Trigonal Sc2NiGa3 from first principles

Sc2NiGa3 was derived from Sc2CuGa3 (P3m1; itself a constructed crystal) by replacing Cu by Ni.

Method
r2SCAN: meta-GGA DFT (our DFT code), gave the structure
HISS: hybrid DFT (our DFT code), relaxed for itself
PBEsol: plane-wave DFT (our DFT code), relaxed for itself

Computing times, on virtual CPUs of a shared AMD EPYC server
Method | k-points | One run
r2SCAN (our DFT code) | 11×11×6 | 62 s on 1 CPU
PBEsol (our DFT code) | 11×11×6 | 36 s on 1 CPU
r2SCAN+rVV10 (our DFT code) | 11×11×6 | 41 s on 1 CPU
HISS (our DFT code) | 9×9×5 | 76 s on 6 CPUs
One run is the wall time to compute the 6-atom cell from scratch, at fixed geometry with those k-points, plus any analysis of its bands, orbitals and charges, which differs between methods.

The properties listed below are for a state with no moment on Ni. HISS tends to make a metal's bands too wide and its moments too large, so a GGA is often nearer to measurement. HISS is a doubly range-separated hybrid on PBE, with exact exchange only at middle range. The density of states is a broadened average over interpolated bands, and can be 20% or more from the value at the Fermi level itself.

Structure
data_Sc2NiGa3
_symmetry_space_group_name_H-M 'P3m1'
_symmetry_Int_Tables_number 156
_cell_length_a 4.172
_cell_length_b 4.172
_cell_length_c 6.751
_cell_angle_alpha 90
_cell_angle_beta 90
_cell_angle_gamma 120
loop_
_atom_site_label
_atom_site_fract_x
_atom_site_fract_y
_atom_site_fract_z
Sc1 0 0 0.0098
Sc2 0 0 0.4683
Ni1 0.3333 0.6667 0.1867
Ga1 0.3333 0.6667 0.7958
Ga2 0.6667 0.3333 0.2519
Ga3 0.6667 0.3333 0.6846

Properties
Formation energy (eV/atom): r2SCAN gives −0.670, PBEsol gives −0.651
Volume per atom (Å³): r2SCAN gives 16.96, HISS gives 16.96, PBEsol gives 16.53
Bulk modulus (GPa): PBEsol gives 97
Density of states at E_F (states/eV per atom): r2SCAN gives 0.54, HISS gives 0.34, PBEsol gives 0.61
Shear modulus (GPa): PBEsol gives 53
Debye temperature from elasticity (K): PBEsol gives 386

It has no band gap in r2SCAN, and the states at the Fermi level are mainly Sc d, Ga p and Ni d. It has none in HISS either. VdW-DF2 in the program VASP disagrees on the volume per atom, giving 18.64 Å³.

Stability
At 0 K, r2SCAN finds no imaginary vibration at the zone centre.